Relaxed structures from a DFT study of Si on Hf's site next to Sn on Hf's site in HfO2 (P21/c)

They can include metastable forms, forms that only their symmetry keeps from distorting, and reference structures, such as a clean host or a free molecule. Many lattices were held, and may come from another functional. Learned potentials proposed many of the starting structures, and made any amorphous part.

A supercell with the defect (46 Hf, 96 O, 1 Si and 1 Sn atoms), relaxed in r2SCAN:
144
Lattice="-4.2489 10.3633 -5.2169 4.2489 10.3633 5.2169 11.0918 -5.1816 -5.2374" pbc="T T T"
Si 8.122 5.773 -8.571
O 6.506 6.195 -8.332
O 6.561 3.689 -7.664
O 6.625 8.853 -7.705
O 8.501 0.89 -7.051
O 3.441 6.117 -7.089
O 8.489 11.236 -7.06
O 8.561 6.234 -7.022
Hf 5.138 4.919 -6.813
Hf 5.073 10.128 -6.775
Hf 7.294 2.346 -6.321
Hf 2.195 7.547 -6.318
Sn 7.364 7.693 -6.167
O 8.989 -1.675 -6.019
O 3.902 3.513 -6.011
O 8.998 3.506 -6.015
O -1.226 8.685 -6.001
O 3.885 8.671 -6.002
O 9.067 8.724 -5.955
O 10.729 -3.751 -5.632
O 5.801 6.489 -5.492
O 10.842 1.276 -5.363
O 10.86 11.609 -5.357
O 5.738 1.259 -5.34
O 10.849 6.44 -5.325
O 0.584 6.486 -5.319
O 0.597 11.632 -5.331
O 5.726 11.622 -5.349
O 6.214 3.945 -5.09
O 1.091 9.119 -5.1
O 6.226 9.137 -5.105
O 2.958 6.856 -4.453
O 8.061 1.706 -4.41
O 8.086 6.897 -4.382
O -2.285 12.049 -4.363
O 2.924 12.078 -4.422
O 8.081 12.062 -4.446
Hf 9.839 -2.479 -4.21
Hf 9.822 13.214 -4.159
Hf 4.656 2.815 -4.137
Hf 9.765 2.79 -4.138
Hf -0.525 8.03 -4.144
Hf 4.635 7.997 -4.147
Hf 9.822 8.005 -4.09
Hf -0.457 13.188 -4.122
Hf 4.651 13.172 -4.145
Hf 6.901 0.188 -3.706
Hf 11.999 0.217 -3.729
Hf 1.739 5.406 -3.702
Hf 6.886 5.385 -3.709
Hf 11.999 5.391 -3.695
Hf 1.742 10.594 -3.709
Hf 6.896 10.612 -3.702
Hf 11.991 10.587 -3.72
Hf 6.876 15.755 -3.706
O 8.619 -0.909 -3.431
O 3.44 4.276 -3.386
O 8.582 4.293 -3.411
O 3.435 9.463 -3.414
O 8.575 9.46 -3.39
O -1.881 9.676 -3.362
O 8.549 14.633 -3.419
O 3.469 14.683 -3.424
O 10.424 1.278 -2.752
O 5.303 6.498 -2.789
O 10.415 11.619 -2.759
O 5.315 1.329 -2.731
O 0.185 6.538 -2.737
O 10.404 6.499 -2.721
O 0.167 11.703 -2.718
O 5.305 11.7 -2.747
O 5.306 16.875 -2.716
O 5.798 -1.34 -2.5
O 0.667 3.846 -2.504
O 5.778 3.847 -2.491
O 10.886 3.819 -2.52
O 5.771 9.024 -2.519
O 10.924 9.013 -2.504
O 0.547 9.051 -2.519
O 0.676 14.216 -2.505
O 5.781 14.223 -2.507
O 2.518 0.89 -1.833
O 7.619 0.86 -1.811
O 7.61 6.038 -1.805
O 2.501 6.067 -1.824
O 12.715 6.051 -1.847
O 2.484 11.227 -1.819
O 7.629 11.258 -1.82
O 2.486 16.432 -1.802
Hf 4.224 -0.204 -1.541
Hf 4.201 4.947 -1.525
Hf -0.9 4.96 -1.516
Hf 9.337 4.956 -1.527
Hf 4.221 10.15 -1.544
Hf 9.343 10.15 -1.534
Hf -0.867 15.357 -1.521
Hf 4.2 15.352 -1.532
Hf -0.869 10.154 -1.445
Hf 1.292 2.352 -1.143
Hf 6.434 2.369 -1.101
Hf 11.563 2.367 -1.091
Hf 11.566 7.543 -1.091
Hf 1.309 7.552 -1.104
Hf 6.443 7.555 -1.117
Hf 1.328 12.743 -1.089
Hf 6.448 12.76 -1.109
Hf 1.283 17.987 -1.089
O 3.014 3.466 -0.753
O 8.142 3.458 -0.815
O 13.203 3.514 -0.812
O 8.148 8.648 -0.808
O 3.013 8.661 -0.819
O 3.042 13.823 -0.828
O 4.883 11.633 -0.168
O 4.871 6.441 -0.149
O 9.986 6.437 -0.113
O 0.184 19.44 0.005
O 0.25 3.95 0.117
O 5.344 3.922 0.12
O 10.453 3.922 0.098
O 0.25 9.103 0.111
O 5.348 9.111 0.071
O 10.468 9.101 0.103
O 0.275 14.28 0.123
O 5.35 14.315 0.097
O 2.077 6.868 0.767
O 7.179 6.91 0.791
O 12.335 6.862 0.767
O 2.077 12.073 0.79
O 7.2 12.084 0.769
O 2.045 17.314 0.825
Hf 3.791 7.998 1.059
Hf 8.905 7.987 1.075
Hf 3.792 13.17 1.063
Hf 6.01 5.417 1.517
Hf 6.02 10.579 1.474
O 2.59 4.274 1.837
O 2.599 9.462 1.802
O 7.734 9.485 1.801
O 2.62 14.675 1.798
O 4.479 11.683 2.389
O 4.422 6.529 2.475
O 4.947 9.038 2.656
Hf 3.379 10.146 3.7
